Relaxed structures: Fm-3m Cs2PtCl6(111) on P63/mmc BN(0001)

1 cell of Cs2PtCl6(111) on 9 of BN(0001), with [01-1] along [11-20]; the film is strained by +4.6% and +4.6% in the plane and −2.3% along its normal. The learned potential PET-MAD placed the film on the substrate, for up to three pairs of terminations. DFT then relaxed up to 6 Å on each side of the interface, with the rest of the substrate held and the rest of the film rigid, and the same atoms of each slab alone.

The interface (54 B, 24 Cl, 8 Cs, 54 N and 4 Pt atoms), relaxed in r2SCAN+rVV10:
144
Lattice="7.5069 0 0 -3.7534 6.5011 0 0 0 53.76" pbc="T T F"
N 1.268 0.723 6.995
N 3.77 0.723 6.995
N 6.272 0.723 6.995
B 0.017 1.445 6.995
B 2.519 1.445 6.995
B 5.021 1.445 6.995
N 0.016 2.89 6.995
N 2.519 2.89 6.995
N 5.021 2.89 6.995
B -1.234 3.612 6.995
B 1.268 3.612 6.995
B 3.77 3.612 6.995
N -1.235 5.057 6.995
N 1.268 5.057 6.995
N 3.77 5.057 6.995
B -2.486 5.779 6.995
B 0.017 5.779 6.995
B 2.519 5.779 6.995
B 1.242 0.713 10.318
B 3.744 0.713 10.318
B 6.246 0.713 10.318
N -0.01 1.436 10.318
N 2.493 1.436 10.318
N 4.995 1.436 10.318
B -0.01 2.88 10.318
B 2.493 2.88 10.318
B 4.995 2.88 10.318
N -1.261 3.603 10.318
N 1.241 3.603 10.318
N 3.744 3.603 10.318
B -1.261 5.047 10.318
B 1.242 5.047 10.318
B 3.744 5.047 10.318
N -2.512 5.77 10.318
N -0.01 5.77 10.318
N 2.492 5.77 10.318
N 1.251 0.722 13.687
N 3.753 0.722 13.687
N 6.256 0.722 13.687
B 0 1.445 13.687
B 2.502 1.445 13.687
B 5.005 1.445 13.687
N 0 2.889 13.687
N 2.502 2.889 13.687
N 5.005 2.889 13.687
B -1.251 3.612 13.687
B 1.251 3.612 13.687
B 3.753 3.612 13.687
N -1.251 5.056 13.687
N 1.251 5.056 13.687
N 3.753 5.056 13.687
B -2.502 5.779 13.687
B 0 5.779 13.687
B 2.502 5.779 13.687
B 1.251 0.722 16.922
B 3.753 0.722 16.922
B 6.256 0.722 16.922
N 0 1.445 16.922
N 2.502 1.445 16.922
N 5.005 1.445 16.922
B 0 2.889 16.922
B 2.502 2.889 16.922
B 5.005 2.889 16.922
N -1.251 3.612 16.922
N 1.251 3.612 16.922
N 3.753 3.612 16.922
B -1.251 5.056 16.922
B 1.251 5.056 16.922
B 3.753 5.056 16.922
N -2.502 5.779 16.922
N 0 5.779 16.922
N 2.502 5.779 16.922
N 1.253 0.728 20.246
N 3.755 0.728 20.249
N 6.258 0.728 20.249
B 0.002 1.45 20.247
B 2.504 1.45 20.247
B 5.006 1.45 20.248
N 0.002 2.895 20.246
N 2.504 2.895 20.246
N 5.007 2.895 20.248
B -1.249 3.618 20.248
B 1.253 3.617 20.247
B 3.755 3.617 20.248
N -1.249 5.062 20.248
N 1.254 5.062 20.249
N 3.755 5.062 20.248
B -2.501 5.784 20.248
B 0.002 5.784 20.248
B 2.505 5.785 20.248
N -0.01 1.451 23.539
N 2.492 1.451 23.542
N -1.262 3.619 23.546
N 1.241 3.618 23.542
N -2.513 5.785 23.546
B 1.241 0.729 23.552
B 3.739 0.732 23.557
B 6.25 0.732 23.559
N 4.994 1.451 23.582
B -0.01 2.895 23.552
B 2.492 2.896 23.556
B 4.995 2.899 23.56
N 3.744 3.618 23.552
B -1.264 5.062 23.556
B 1.241 5.058 23.557
B 3.746 5.061 23.56
N -0.009 5.786 23.58
N 2.492 5.786 23.582
Cl 1.182 0.227 26.815
Cl -0.477 3.101 26.815
Cl 2.842 3.102 26.82
Cs 1.183 6.478 26.914
Pt 1.18 2.142 28.154
Cl -0.483 1.182 29.499
Cl 2.84 1.181 29.502
Cl 1.178 4.061 29.502
Cs 4.93 4.308 29.521
Cs 1.176 2.139 32.489
Cl 4.931 2.377 32.547
Cl -0.908 5.271 32.546
Cl 3.256 5.27 32.548
Pt 4.928 4.306 33.879
Cl -0.91 3.34 35.212
Cl 3.262 3.341 35.215
Cl -2.581 6.236 35.211
Cs 1.175 6.472 35.272
Cs 4.929 4.306 38.215
Cl 3.256 0.936 38.274
Cl 6.599 0.937 38.273
Cl 1.178 4.544 38.274
Pt 1.175 6.473 39.605
Cl 4.926 1.902 40.937
Cl -0.492 5.508 40.941
Cl 2.844 5.507 40.938
Cs 1.175 2.138 40.998
Cl 1.172 0.222 44.035
Cl -0.486 3.103 44.03
Cl 2.837 3.099 44.03
Cs 1.174 6.48 43.96
Pt 1.174 2.143 45.381
Cl -0.491 1.185 46.721
Cl 2.833 1.177 46.72
Cl 1.176 4.066 46.717
Cs 4.935 4.312 46.672

The strained slab of Fm-3m Cs2PtCl6(111) alone (24 Cl, 8 Cs and 4 Pt atoms), relaxed in r2SCAN+rVV10:
36
Lattice="7.5069 0 0 -3.7534 6.5011 0 0 0 33.6" pbc="T T F"
Cl 1.161 0.216 6.844
Cl -0.499 3.092 6.845
Cl 2.823 3.092 6.845
Cs 1.166 6.464 6.916
Pt 1.162 2.133 8.177
Cl -0.498 1.174 9.528
Cl 2.822 1.174 9.528
Cl 1.163 4.049 9.53
Cs 4.916 4.3 9.575
Cs 1.163 2.129 12.55
Cl 4.918 2.367 12.608
Cl -0.921 5.261 12.607
Cl 3.243 5.26 12.609
Pt 4.915 4.296 13.94
Cl -0.923 3.33 15.273
Cl 3.249 3.331 15.276
Cl -2.594 6.226 15.272
Cs 1.162 6.462 15.333
Cl 3.243 0.926 18.335
Cl 6.585 0.927 18.334
Cs 4.916 4.296 18.276
Cl 1.165 4.534 18.335
Pt 1.162 6.463 19.667
Cl 4.913 1.892 20.999
Cl -0.505 5.498 21.003
Cl 2.83 5.497 20.999
Cs 1.162 2.128 21.06
Cs 1.161 6.47 24.021
Cl 1.159 0.212 24.096
Cl -0.499 3.093 24.091
Cl 2.824 3.089 24.091
Pt 1.161 2.133 25.442
Cs 4.922 4.302 26.733
Cl -0.504 1.175 26.782
Cl 2.82 1.166 26.781
Cl 1.163 4.056 26.779
